Relaxed structures: Im-3m V(110) on P-6m2 WN(10-10)

4 cells of V(110) on 3 of WN(10-10), with [001] along [0001]; the film is strained by +1.3% and −3.1% in the plane and +0.9% along its normal. The learned potential PET-MAD placed the film on the substrate, for up to three pairs of terminations. DFT then relaxed up to 6 Å on each side of the interface, with the rest of the substrate held and the rest of the film rigid, and the same atoms of each slab alone.

The interface (N15V24W15), relaxed in r2SCAN+rVV10:
54
Lattice="0 2.8878 0 -8.5346 0 0 0 0 35.84" pbc="T T F"
W -5.689 2.885 6.577
W -2.845 2.885 6.577
W 0 2.885 6.577
N -7.111 1.442 7.288
N -4.266 1.442 7.288
N -1.422 1.442 7.288
W -7.114 2.886 8.943
W -4.269 2.886 8.943
W -1.424 2.886 8.943
N -5.69 1.445 9.787
N -2.845 1.445 9.787
N 0 1.445 9.787
W -5.69 0 11.421
W -2.845 0 11.421
W 0 0 11.421
N -7.112 1.444 12.242
N -4.267 1.444 12.242
N -1.422 1.444 12.242
W -1.423 0 13.847
W -7.079 2.886 13.915
W -4.301 2.886 13.915
N -8.505 1.443 14.651
N -5.69 1.442 14.75
N -2.875 1.443 14.651
W -2.837 2.886 16.32
W -0.009 2.886 16.32
W -5.69 2.886 16.44
N -1.423 1.442 16.866
N -7.157 1.442 17.264
N -4.223 1.442 17.264
V -1.422 1.442 18.751
V -7.74 2.886 18.813
V -3.638 2.886 18.813
V -5.689 1.442 18.855
V -1.422 2.886 20.936
V -7.844 1.442 20.953
V -3.534 1.442 20.954
V -5.689 2.886 20.982
V -5.689 1.442 23.024
V -1.422 1.443 23.016
V -7.826 2.886 23.02
V -3.552 2.886 23.02
V -7.822 1.441 25.157
V -3.555 1.441 25.157
V -5.689 2.884 25.157
V -1.421 2.884 25.157
V -5.687 1.435 27.301
V -1.42 1.435 27.301
V -7.821 2.879 27.301
V -3.554 2.879 27.301
V -7.819 1.433 29.294
V -3.551 1.433 29.294
V -5.685 2.877 29.294
V -1.418 2.877 29.294

The strained slab of Im-3m V(110) alone (V24), relaxed in r2SCAN+rVV10:
24
Lattice="0 2.8878 0 -8.5346 0 0 0 0 24" pbc="T T F"
V -5.686 1.44 6.771
V -1.419 1.44 6.771
V -7.82 2.883 6.771
V -3.553 2.883 6.771
V -7.82 1.441 8.793
V -3.553 1.441 8.793
V -5.687 2.885 8.793
V -1.419 2.885 8.793
V -5.686 1.442 10.881
V -1.419 1.442 10.881
V -7.82 2.886 10.881
V -3.553 2.886 10.881
V -7.819 1.44 13.052
V -3.552 1.44 13.052
V -5.686 2.884 13.052
V -1.419 2.884 13.052
V -5.685 1.435 15.196
V -1.417 1.435 15.196
V -7.818 2.879 15.196
V -3.551 2.879 15.196
V -7.816 1.433 17.189
V -3.549 1.433 17.189
V -5.682 2.877 17.189
V -1.415 2.877 17.189
